Relaxed structures from a DFT study of these cases:
- MoOF4 adsorbed on a full inhibitor layer of bis(dimethylamino)dimethylsilane (bound by SiMe2(NMe2)2 → SiC4H12N* + C2H6N*; 1.1 per nm²) on bare TiN(100)
- the reaction MoOF4 → MoOF3* + F* at a full inhibitor layer of bis(dimethylamino)dimethylsilane (bound by SiMe2(NMe2)2 → SiC4H12N* + C2H6N*; 1.1 per nm²) on bare TiN(100)
- MoOF4 adsorbed on a full inhibitor layer of bis(dimethylamino)dimethylsilane (bound by SiMe2(NMe2)2 → SiC4H12N* + C2H6N*; 1.1 per nm²), less one molecule per cell, on bare TiN(100)

They can include metastable forms and reference structures, such as a clean host or a free molecule. Learned potentials proposed many of the starting structures, and made any amorphous part.

A slab (C12F4H36MoN84OSi2Ti80), relaxed in r2SCAN+rVV10 with the first 80 atoms held:
220
Lattice="13.3585 0 0 0 13.3585 0 0 0 22.5" pbc="T T F"
N 0 0 6
N 6.679 0 6
Ti 4.676 0.668 6
Ti 11.355 0.668 6
N 2.672 1.336 6
N 9.351 1.336 6
Ti 0.668 2.004 6
Ti 7.347 2.004 6
N 5.343 2.672 6
N 12.023 2.672 6
Ti 3.34 3.34 6
Ti 10.019 3.34 6
N 1.336 4.008 6
N 8.015 4.008 6
Ti 6.011 4.676 6
Ti 12.691 4.676 6
N 4.008 5.343 6
N 10.687 5.343 6
Ti 2.004 6.011 6
Ti 8.683 6.011 6
N 0 6.679 6
N 6.679 6.679 6
Ti 4.676 7.347 6
Ti 11.355 7.347 6
N 2.672 8.015 6
N 9.351 8.015 6
Ti 0.668 8.683 6
Ti 7.347 8.683 6
N 5.343 9.351 6
N 12.023 9.351 6
Ti 3.34 10.019 6
Ti 10.019 10.019 6
N 1.336 10.687 6
N 8.015 10.687 6
Ti 6.011 11.355 6
Ti 12.691 11.355 6
N 4.008 12.023 6
N 10.687 12.023 6
Ti 2.004 12.691 6
Ti 8.683 12.691 6
Ti 0 0 8.112
Ti 6.679 0 8.112
N 4.676 0.668 8.112
N 11.355 0.668 8.112
Ti 2.672 1.336 8.112
Ti 9.351 1.336 8.112
N 0.668 2.004 8.112
N 7.347 2.004 8.112
Ti 5.343 2.672 8.112
Ti 12.023 2.672 8.112
N 3.34 3.34 8.112
N 10.019 3.34 8.112
Ti 1.336 4.008 8.112
Ti 8.015 4.008 8.112
N 6.011 4.676 8.112
N 12.691 4.676 8.112
Ti 4.008 5.343 8.112
Ti 10.687 5.343 8.112
N 2.004 6.011 8.112
N 8.683 6.011 8.112
Ti 0 6.679 8.112
Ti 6.679 6.679 8.112
N 4.676 7.347 8.112
N 11.355 7.347 8.112
Ti 2.672 8.015 8.112
Ti 9.351 8.015 8.112
N 0.668 8.683 8.112
N 7.347 8.683 8.112
Ti 5.343 9.351 8.112
Ti 12.023 9.351 8.112
N 3.34 10.019 8.112
N 10.019 10.019 8.112
Ti 1.336 10.687 8.112
Ti 8.015 10.687 8.112
N 6.011 11.355 8.112
N 12.691 11.355 8.112
Ti 4.008 12.023 8.112
Ti 10.687 12.023 8.112
N 2.004 12.691 8.112
N 8.683 12.691 8.112
Ti 4.696 0.668 10.234
Ti 11.391 0.653 10.202
N 2.679 1.335 10.24
N 9.364 1.34 10.235
Ti 0.665 1.982 10.218
Ti 7.334 1.989 10.226
N 5.341 2.671 10.227
N 12.025 2.675 10.237
Ti 3.341 3.356 10.222
Ti 10.03 3.364 10.232
N 1.328 3.998 10.25
N 8.014 4.013 10.23
Ti 5.994 4.671 10.205
Ti 12.685 4.698 10.229
Ti 8.719 6.03 10.23
N 6.68 6.68 10.228
Ti 11.355 7.332 10.182
Ti 4.657 7.354 10.209
N 2.666 8.023 10.239
N 9.345 8.02 10.233
Ti 0.665 8.661 10.214
Ti 7.311 8.699 10.216
N 12.023 9.352 10.245
Ti 3.377 9.992 10.219
Ti 10.018 9.999 10.228
N 1.342 10.677 10.24
N 8.016 10.687 10.232
Ti 6.009 11.351 10.23
Ti 12.698 11.377 10.214
N 4.002 12.02 10.249
N 10.68 12.021 10.238
Ti 1.974 12.698 10.208
Ti 8.661 12.7 10.227
N 0.001 13.355 10.249
N 6.676 13.353 10.24
N 4.002 5.347 10.261
N 10.692 5.349 10.251
Ti 2.013 6.011 10.265
N 0.002 6.677 10.251
N 5.342 9.352 10.251
Ti 2.588 1.34 12.219
Ti 9.365 1.364 12.218
Ti 12.038 2.656 12.224
Ti 5.383 2.768 12.233
Ti 8.032 4.01 12.208
Ti 6.673 6.654 12.201
Ti 12.037 9.415 12.233
Ti 1.321 10.689 12.217
Ti 8.011 10.687 12.219
Ti 3.986 11.942 12.223
Ti 10.667 12.029 12.224
N 11.346 0.668 12.344
N 0.662 1.989 12.342
N 3.351 3.314 12.326
Ti 1.34 3.966 12.345
N 6.039 4.68 12.332
N 12.668 4.657 12.322
N 1.965 6.022 12.307
Ti 13.341 6.675 12.311
N 4.703 7.339 12.275
Ti 9.276 8.056 12.251
N 0.649 8.704 12.33
N 6.007 11.358 12.348
N 2.019 12.676 12.339
Ti 6.801 13.343 12.314
N 7.354 2.016 12.361
N 10.022 3.323 12.405
Ti 10.64 5.252 12.354
Ti 3.984 5.363 12.44
N 8.672 6.018 12.353
Ti 2.681 8.039 12.371
N 7.339 8.684 12.351
N 3.339 10.035 12.36
N 10.014 10.031 12.376
N 12.682 11.339 12.364
N 8.706 12.694 12.391
Ti 5.365 9.328 12.607
Ti 13.352 13.33 12.553
N 4.663 0.669 12.669
N 11.347 7.405 12.841
F 0.322 6.463 14.308
Si 4.979 0.805 14.38
F 1.429 4.105 14.356
Mo 2.349 6.029 14.367
O 2.615 7.788 14.374
H 8.478 8.213 14.369
H 5.601 3.344 14.509
F 4.254 5.367 14.467
Si 10.955 7.243 14.538
N 5.282 9.129 14.549
N 0.016 13.331 14.509
N 6.626 0.123 14.63
H 6.572 7.455 14.591
N 10.569 5.487 14.698
H 7.591 1.998 14.828
H 12.948 2.005 14.759
H 8.466 5.759 14.816
H 0.884 11.434 14.779
H 6.056 11.445 14.803
H 3.635 10.377 14.883
H 8.634 0.579 15.045
C 5.013 2.566 15.013
H 12.559 4.778 14.975
C 9.394 8.218 14.97
H 3.996 2.956 15.092
H 9.036 4.095 15.05
H 9.689 9.263 15.096
H 7.757 11.779 15.113
H 3.51 12.262 15.143
C 7.638 0.995 15.243
H 11.271 3.576 15.2
C 5.902 8.025 15.246
H 2.728 0.468 15.271
C 12.815 1.053 15.283
C 9.25 5.151 15.259
C 0.234 12.148 15.301
C 6.737 12.157 15.258
C 11.56 4.619 15.368
H 12.851 8.597 15.387
C 4.337 9.763 15.447
C 3.685 13.306 15.403
H 11.737 0.917 15.486
H 12.656 11.612 15.538
H 5.149 7.326 15.633
C 12.128 7.908 15.834
H 5.425 2.527 16.027
H 9.076 7.85 15.951
H 3.741 9.017 15.982
H 6.513 8.369 16.097
H 4.838 10.391 16.2
H 7.51 1.048 16.332
H 13.32 1.158 16.254
H 9.233 5.281 16.349
F 2.383 5.703 16.266
H 12.719 7.135 16.323
H 6.55 12.211 16.338
H 0.725 12.385 16.257
H 11.569 4.793 16.45
H 3.942 13.342 16.466
H 11.556 8.453 16.589

A slab (C12F4H36MoN84OSi2Ti80), relaxed in r2SCAN+rVV10 with the first 80 atoms held:
220
Lattice="13.3585 0 0 0 13.3585 0 0 0 22.5" pbc="T T F"
N 0 0 6
N 6.679 0 6
Ti 4.676 0.668 6
Ti 11.355 0.668 6
N 2.672 1.336 6
N 9.351 1.336 6
Ti 0.668 2.004 6
Ti 7.347 2.004 6
N 5.343 2.672 6
N 12.023 2.672 6
Ti 3.34 3.34 6
Ti 10.019 3.34 6
N 1.336 4.008 6
N 8.015 4.008 6
Ti 6.011 4.676 6
Ti 12.691 4.676 6
N 4.008 5.343 6
N 10.687 5.343 6
Ti 2.004 6.011 6
Ti 8.683 6.011 6
N 0 6.679 6
N 6.679 6.679 6
Ti 4.676 7.347 6
Ti 11.355 7.347 6
N 2.672 8.015 6
N 9.351 8.015 6
Ti 0.668 8.683 6
Ti 7.347 8.683 6
N 5.343 9.351 6
N 12.023 9.351 6
Ti 3.34 10.019 6
Ti 10.019 10.019 6
N 1.336 10.687 6
N 8.015 10.687 6
Ti 6.011 11.355 6
Ti 12.691 11.355 6
N 4.008 12.023 6
N 10.687 12.023 6
Ti 2.004 12.691 6
Ti 8.683 12.691 6
Ti 0 0 8.112
Ti 6.679 0 8.112
N 4.676 0.668 8.112
N 11.355 0.668 8.112
Ti 2.672 1.336 8.112
Ti 9.351 1.336 8.112
N 0.668 2.004 8.112
N 7.347 2.004 8.112
Ti 5.343 2.672 8.112
Ti 12.023 2.672 8.112
N 3.34 3.34 8.112
N 10.019 3.34 8.112
Ti 1.336 4.008 8.112
Ti 8.015 4.008 8.112
N 6.011 4.676 8.112
N 12.691 4.676 8.112
Ti 4.008 5.343 8.112
Ti 10.687 5.343 8.112
N 2.004 6.011 8.112
N 8.683 6.011 8.112
Ti 0 6.679 8.112
Ti 6.679 6.679 8.112
N 4.676 7.347 8.112
N 11.355 7.347 8.112
Ti 2.672 8.015 8.112
Ti 9.351 8.015 8.112
N 0.668 8.683 8.112
N 7.347 8.683 8.112
Ti 5.343 9.351 8.112
Ti 12.023 9.351 8.112
N 3.34 10.019 8.112
N 10.019 10.019 8.112
Ti 1.336 10.687 8.112
Ti 8.015 10.687 8.112
N 6.011 11.355 8.112
N 12.691 11.355 8.112
Ti 4.008 12.023 8.112
Ti 10.687 12.023 8.112
N 2.004 12.691 8.112
N 8.683 12.691 8.112
Ti 11.39 0.652 10.2
N 2.68 1.334 10.233
N 9.365 1.343 10.232
Ti 0.663 1.975 10.212
Ti 7.333 1.989 10.222
N 5.343 2.682 10.221
N 12.025 2.671 10.233
Ti 3.335 3.35 10.216
Ti 10.031 3.365 10.231
N 8.014 4.013 10.227
Ti 6.008 4.702 10.195
Ti 12.696 4.685 10.22
N 10.685 5.348 10.248
Ti 2.019 6.026 10.24
Ti 8.691 6.04 10.224
N 0.002 6.674 10.229
Ti 11.354 7.329 10.227
Ti 4.677 7.358 10.225
N 9.338 8.021 10.239
Ti 0.67 8.661 10.211
Ti 7.295 8.676 10.227
N 12.022 9.354 10.244
Ti 3.379 9.984 10.219
Ti 10.013 10.001 10.229
N 1.344 10.675 10.238
N 8.012 10.681 10.235
Ti 6.011 11.352 10.227
Ti 12.698 11.376 10.216
N 4 12.015 10.245
N 10.679 12.02 10.236
Ti 1.977 12.697 10.211
Ti 8.663 12.705 10.225
N 0.002 13.353 10.249
N 6.677 13.355 10.237
Ti 4.695 0.666 10.256
N 1.331 3.995 10.252
N 4.005 5.35 10.261
N 6.678 6.684 10.262
N 2.673 8.021 10.255
N 5.341 9.356 10.256
Ti 2.586 1.335 12.21
Ti 9.365 1.363 12.215
Ti 12.038 2.648 12.218
Ti 5.376 2.763 12.215
Ti 8.03 4.01 12.201
Ti 12.029 9.423 12.227
Ti 1.33 10.689 12.214
Ti 8.014 10.694 12.218
Ti 3.991 11.958 12.217
Ti 10.666 12.033 12.223
N 11.347 0.666 12.345
N 0.664 1.99 12.341
N 3.35 3.317 12.32
N 12.671 4.65 12.317
N 6.028 4.663 12.302
Ti 10.661 5.237 12.339
N 1.942 5.986 12.261
N 8.69 6.01 12.311
Ti 13.317 6.678 12.262
N 4.692 7.355 12.285
Ti 9.266 8.05 12.251
N 0.65 8.698 12.322
N 6.014 11.376 12.326
N 2.02 12.675 12.34
Ti 6.8 13.351 12.308
N 7.355 2.019 12.352
N 10.022 3.319 12.399
Ti 1.343 3.966 12.358
Ti 3.999 5.353 12.4
N 7.33 8.708 12.373
N 3.342 10.039 12.358
N 10.013 10.032 12.382
N 12.685 11.339 12.362
N 8.705 12.696 12.391
Ti 6.659 6.65 12.452
Ti 2.675 8.002 12.477
Ti 13.35 13.323 12.548
N 4.666 0.677 12.641
Ti 5.335 9.369 12.659
N 11.343 7.39 12.781
Mo 2.332 6.086 14.243
F 0.307 6.459 14.27
F 6.721 6.545 14.295
Si 4.969 0.841 14.353
F 1.514 4.108 14.402
H 8.478 7.805 14.411
H 5.594 3.385 14.503
F 4.157 5.338 14.474
Si 11 7.212 14.496
O 2.64 7.853 14.459
N 0.013 13.313 14.508
N 6.611 0.174 14.625
N 5.187 9.495 14.607
N 10.67 5.449 14.679
H 7.58 2.048 14.817
H 12.966 1.986 14.768
H 8.543 5.657 14.827
H 0.842 11.399 14.764
H 5.995 11.517 14.818
H 12.663 4.732 14.919
C 9.398 8.068 14.941
H 7.196 9.015 14.933
H 9.534 9.152 14.935
H 3.209 10.181 14.868
H 8.618 0.627 15.044
C 4.996 2.601 14.987
H 3.977 2.986 15.045
H 3.438 12.322 15.039
H 9.187 4.016 15.051
H 7.709 11.811 15.122
H 2.701 0.541 15.213
C 7.622 1.047 15.236
H 11.375 3.543 15.181
H 12.98 8.55 15.239
C 12.813 1.032 15.283
C 11.673 4.586 15.331
C 9.359 5.081 15.253
C 0.207 12.122 15.292
C 6.698 12.216 15.265
C 3.642 13.349 15.341
H 11.729 0.911 15.468
C 6.27 9.097 15.485
C 4.082 9.897 15.453
H 12.618 11.601 15.523
C 12.18 7.99 15.73
H 5.393 2.547 16.007
H 9.176 7.777 15.973
H 6.07 8.127 15.954
H 3.778 9.08 16.116
H 4.383 10.737 16.099
H 7.49 1.104 16.324
H 13.301 1.122 16.265
H 9.356 5.211 16.343
H 6.411 9.835 16.29
H 0.703 12.341 16.25
H 6.52 12.286 16.346
H 11.698 4.766 16.414
H 12.675 7.244 16.354
H 11.62 8.668 16.378
H 3.882 13.339 16.408

A slab (C6F4H18MoN82OSiTi80), relaxed in r2SCAN+rVV10 with the first 80 atoms held:
193
Lattice="13.3585 0 0 0 13.3585 0 0 0 22.5" pbc="T T F"
N 0 0 6
N 6.679 0 6
Ti 4.676 0.668 6
Ti 11.355 0.668 6
N 2.672 1.336 6
N 9.351 1.336 6
Ti 0.668 2.004 6
Ti 7.347 2.004 6
N 5.343 2.672 6
N 12.023 2.672 6
Ti 3.34 3.34 6
Ti 10.019 3.34 6
N 1.336 4.008 6
N 8.015 4.008 6
Ti 6.011 4.676 6
Ti 12.691 4.676 6
N 4.008 5.343 6
N 10.687 5.343 6
Ti 2.004 6.011 6
Ti 8.683 6.011 6
N 0 6.679 6
N 6.679 6.679 6
Ti 4.676 7.347 6
Ti 11.355 7.347 6
N 2.672 8.015 6
N 9.351 8.015 6
Ti 0.668 8.683 6
Ti 7.347 8.683 6
N 5.343 9.351 6
N 12.023 9.351 6
Ti 3.34 10.019 6
Ti 10.019 10.019 6
N 1.336 10.687 6
N 8.015 10.687 6
Ti 6.011 11.355 6
Ti 12.691 11.355 6
N 4.008 12.023 6
N 10.687 12.023 6
Ti 2.004 12.691 6
Ti 8.683 12.691 6
Ti 0 0 8.112
Ti 6.679 0 8.112
N 4.676 0.668 8.112
N 11.355 0.668 8.112
Ti 2.672 1.336 8.112
Ti 9.351 1.336 8.112
N 0.668 2.004 8.112
N 7.347 2.004 8.112
Ti 5.343 2.672 8.112
Ti 12.023 2.672 8.112
N 3.34 3.34 8.112
N 10.019 3.34 8.112
Ti 1.336 4.008 8.112
Ti 8.015 4.008 8.112
N 6.011 4.676 8.112
N 12.691 4.676 8.112
Ti 4.008 5.343 8.112
Ti 10.687 5.343 8.112
N 2.004 6.011 8.112
N 8.683 6.011 8.112
Ti 0 6.679 8.112
Ti 6.679 6.679 8.112
N 4.676 7.347 8.112
N 11.355 7.347 8.112
Ti 2.672 8.015 8.112
Ti 9.351 8.015 8.112
N 0.668 8.683 8.112
N 7.347 8.683 8.112
Ti 5.343 9.351 8.112
Ti 12.023 9.351 8.112
N 3.34 10.019 8.112
N 10.019 10.019 8.112
Ti 1.336 10.687 8.112
Ti 8.015 10.687 8.112
N 6.011 11.355 8.112
N 12.691 11.355 8.112
Ti 4.008 12.023 8.112
Ti 10.687 12.023 8.112
N 2.004 12.691 8.112
N 8.683 12.691 8.112
N 0.004 0.003 10.242
Ti 11.364 0.634 10.207
Ti 4.69 0.662 10.245
N 2.674 1.329 10.241
N 9.357 1.337 10.235
Ti 0.66 1.983 10.224
Ti 7.331 1.996 10.231
N 5.34 2.67 10.234
N 12.019 2.668 10.239
Ti 3.345 3.335 10.217
Ti 10.019 3.339 10.213
N 1.333 4.006 10.236
N 8.015 4.008 10.233
Ti 6.005 4.67 10.227
Ti 12.688 4.683 10.208
N 10.686 5.345 10.234
N 4.008 5.353 10.235
Ti 2.007 6.014 10.211
Ti 8.684 6.014 10.213
N 0.005 6.685 10.236
N 6.681 6.68 10.236
Ti 4.688 7.371 10.205
Ti 11.359 7.354 10.217
N 2.668 8.017 10.236
N 9.342 8.024 10.242
Ti 0.653 8.709 10.222
Ti 7.312 8.698 10.219
Ti 3.372 10.013 10.225
Ti 10.048 10.034 10.221
N 8.02 10.685 10.238
Ti 6.001 11.351 10.237
N 4.004 12.024 10.236
Ti 1.988 12.676 10.225
Ti 8.673 12.695 10.218
N 6.683 13.351 10.244
N 12.022 9.349 10.256
N 5.345 9.352 10.256
N 1.34 10.683 10.267
Ti 12.678 11.367 10.301
N 10.684 12.022 10.266
Ti 2.591 1.368 12.225
Ti 9.361 1.361 12.218
Ti 12.03 2.681 12.227
Ti 5.361 2.765 12.235
Ti 1.335 4.02 12.222
Ti 8.032 4.014 12.222
Ti 3.987 5.349 12.222
Ti 10.684 5.344 12.224
Ti 0.014 6.669 12.226
Ti 6.677 6.663 12.226
Ti 2.676 8.008 12.227
Ti 9.339 8.003 12.223
Ti 8.011 10.674 12.222
Ti 3.988 11.942 12.237
N 11.336 0.7 12.321
N 4.669 7.318 12.321
N 0.675 8.654 12.331
N 9.998 10.001 12.337
N 12.707 11.348 12.331
N 6.017 11.356 12.342
N 2.022 12.703 12.329
N 8.681 12.696 12.347
Ti 6.789 13.353 12.314
Ti 13.351 0.03 12.371
N 0.674 2.035 12.371
N 7.351 2.02 12.366
N 3.335 3.345 12.377
N 10.022 3.346 12.38
N 6.01 4.684 12.399
N 12.69 4.68 12.375
N 2.003 6.012 12.382
N 8.685 6.011 12.383
N 11.35 7.329 12.365
N 7.351 8.675 12.36
Ti 11.986 9.276 12.362
N 3.342 10.009 12.358
Ti 1.377 10.661 12.36
Ti 10.691 12.036 12.445
Ti 5.357 9.322 12.557
N 4.665 0.679 12.657
F 12.055 9.514 14.341
Si 4.901 0.525 14.385
F 1.082 10.756 14.366
Mo 12.522 11.59 14.396
O 13.264 13.202 14.405
N 5.257 9.132 14.516
F 10.555 12.102 14.492
N 6.612 0.044 14.622
H 3.152 9.142 14.677
H 3.891 11.559 14.677
H 6.202 11.326 14.833
H 7.38 2.011 14.853
H 5.179 3.005 14.857
H 7.326 9.112 14.918
H 7.912 11.8 15.033
H 8.56 0.701 15.069
H 3.932 7.601 15.146
C 3.802 12.564 15.118
H 2.745 12.84 15.08
H 3.558 2.428 15.225
C 4.032 8.704 15.157
C 6.871 12.083 15.233
C 7.525 1.012 15.256
C 4.616 2.154 15.261
C 6.387 8.739 15.329
H 6.475 7.637 15.405
H 3.999 9.012 16.212
H 4.077 12.423 16.169
H 7.38 1.034 16.342
H 4.906 2.063 16.312
F 12.339 11.314 16.274
H 6.749 12.129 16.322
H 6.29 9.114 16.359

A slab (C6F4H18MoN82OSiTi80), relaxed in r2SCAN+rVV10 with the first 80 atoms held:
193
Lattice="13.3585 0 0 0 13.3585 0 0 0 22.5" pbc="T T F"
N 0 0 6
N 6.679 0 6
Ti 4.676 0.668 6
Ti 11.355 0.668 6
N 2.672 1.336 6
N 9.351 1.336 6
Ti 0.668 2.004 6
Ti 7.347 2.004 6
N 5.343 2.672 6
N 12.023 2.672 6
Ti 3.34 3.34 6
Ti 10.019 3.34 6
N 1.336 4.008 6
N 8.015 4.008 6
Ti 6.011 4.676 6
Ti 12.691 4.676 6
N 4.008 5.343 6
N 10.687 5.343 6
Ti 2.004 6.011 6
Ti 8.683 6.011 6
N 0 6.679 6
N 6.679 6.679 6
Ti 4.676 7.347 6
Ti 11.355 7.347 6
N 2.672 8.015 6
N 9.351 8.015 6
Ti 0.668 8.683 6
Ti 7.347 8.683 6
N 5.343 9.351 6
N 12.023 9.351 6
Ti 3.34 10.019 6
Ti 10.019 10.019 6
N 1.336 10.687 6
N 8.015 10.687 6
Ti 6.011 11.355 6
Ti 12.691 11.355 6
N 4.008 12.023 6
N 10.687 12.023 6
Ti 2.004 12.691 6
Ti 8.683 12.691 6
Ti 0 0 8.112
Ti 6.679 0 8.112
N 4.676 0.668 8.112
N 11.355 0.668 8.112
Ti 2.672 1.336 8.112
Ti 9.351 1.336 8.112
N 0.668 2.004 8.112
N 7.347 2.004 8.112
Ti 5.343 2.672 8.112
Ti 12.023 2.672 8.112
N 3.34 3.34 8.112
N 10.019 3.34 8.112
Ti 1.336 4.008 8.112
Ti 8.015 4.008 8.112
N 6.011 4.676 8.112
N 12.691 4.676 8.112
Ti 4.008 5.343 8.112
Ti 10.687 5.343 8.112
N 2.004 6.011 8.112
N 8.683 6.011 8.112
Ti 0 6.679 8.112
Ti 6.679 6.679 8.112
N 4.676 7.347 8.112
N 11.355 7.347 8.112
Ti 2.672 8.015 8.112
Ti 9.351 8.015 8.112
N 0.668 8.683 8.112
N 7.347 8.683 8.112
Ti 5.343 9.351 8.112
Ti 12.023 9.351 8.112
N 3.34 10.019 8.112
N 10.019 10.019 8.112
Ti 1.336 10.687 8.112
Ti 8.015 10.687 8.112
N 6.011 11.355 8.112
N 12.691 11.355 8.112
Ti 4.008 12.023 8.112
Ti 10.687 12.023 8.112
N 2.004 12.691 8.112
N 8.683 12.691 8.112
Ti 11.369 0.645 10.212
Ti 4.69 0.664 10.227
N 2.676 1.331 10.238
N 9.358 1.336 10.236
Ti 0.669 2 10.219
Ti 7.333 1.994 10.227
N 5.342 2.67 10.236
N 12.021 2.669 10.235
Ti 3.344 3.335 10.221
Ti 10.019 3.339 10.211
N 1.335 4.011 10.232
N 8.015 4.007 10.233
Ti 6.006 4.672 10.227
Ti 12.687 4.679 10.215
N 10.687 5.348 10.238
N 4.007 5.353 10.236
Ti 2.005 6.015 10.217
Ti 8.684 6.012 10.215
N 0.003 6.685 10.239
N 6.681 6.68 10.235
Ti 4.69 7.37 10.205
Ti 11.364 7.356 10.214
N 2.665 8.017 10.238
N 9.344 8.021 10.242
Ti 0.644 8.712 10.221
Ti 7.311 8.697 10.218
Ti 3.366 10.013 10.227
Ti 10.054 10.021 10.214
N 8.021 10.683 10.241
Ti 6 11.35 10.229
N 4.004 12.025 10.237
N 10.678 12.026 10.243
Ti 1.987 12.679 10.228
Ti 8.681 12.69 10.232
N 6.683 13.351 10.243
N 5.344 9.352 10.255
N 12.022 9.352 10.268
N 1.345 10.683 10.255
Ti 12.682 11.346 10.298
N 0.001 13.355 10.265
Ti 2.604 1.373 12.222
Ti 9.37 1.365 12.223
Ti 12.025 2.685 12.226
Ti 5.361 2.766 12.235
Ti 1.336 4.021 12.223
Ti 8.031 4.013 12.222
Ti 3.987 5.348 12.223
Ti 10.68 5.333 12.228
Ti -0.001 6.671 12.228
Ti 6.678 6.664 12.226
Ti 2.677 8.009 12.227
Ti 9.354 7.999 12.22
Ti 8.007 10.666 12.223
Ti 3.983 11.944 12.236
N 11.349 0.695 12.33
N 4.668 7.32 12.321
N 11.345 7.32 12.336
N 0.673 8.659 12.335
N 9.99 9.99 12.325
Ti 1.376 10.657 12.349
N 6.016 11.357 12.338
N 12.69 11.377 12.332
N 2.025 12.708 12.328
Ti 6.803 13.347 12.314
Ti 0.022 0.064 12.363
N 0.669 2.021 12.389
N 7.351 2.019 12.361
N 3.338 3.348 12.381
N 10.024 3.344 12.386
N 6.012 4.684 12.399
N 12.689 4.684 12.38
N 2.002 6.016 12.382
N 8.687 6.013 12.387
N 7.349 8.674 12.356
N 3.351 10.01 12.351
Ti 10.631 12.03 12.364
N 8.684 12.697 12.373
Ti 12.013 9.358 12.453
Ti 5.354 9.326 12.56
N 4.667 0.681 12.662
F 1.181 10.715 14.338
Si 4.906 0.525 14.388
Mo 12.45 11.179 14.397
O 10.834 11.901 14.407
F 13.301 13.084 14.366
N 5.259 9.134 14.516
F 11.946 9.217 14.49
N 6.618 0.043 14.622
H 3.153 9.153 14.675
H 3.904 11.558 14.684
H 6.208 11.325 14.834
H 7.386 2.01 14.85
H 5.185 3.006 14.86
H 7.328 9.099 14.915
H 7.919 11.798 15.026
H 8.567 0.701 15.065
C 3.81 12.563 15.122
H 2.751 12.831 15.08
H 3.567 2.429 15.232
H 3.929 7.612 15.155
C 4.031 8.714 15.158
C 6.879 12.083 15.232
C 7.532 1.011 15.253
C 4.624 2.154 15.265
C 6.388 8.735 15.329
H 6.466 7.633 15.408
H 3.998 9.029 16.211
H 4.08 12.425 16.174
H 7.388 1.034 16.34
H 4.916 2.064 16.316
F 12.753 10.998 16.27
H 6.762 12.128 16.321
H 6.294 9.114 16.357
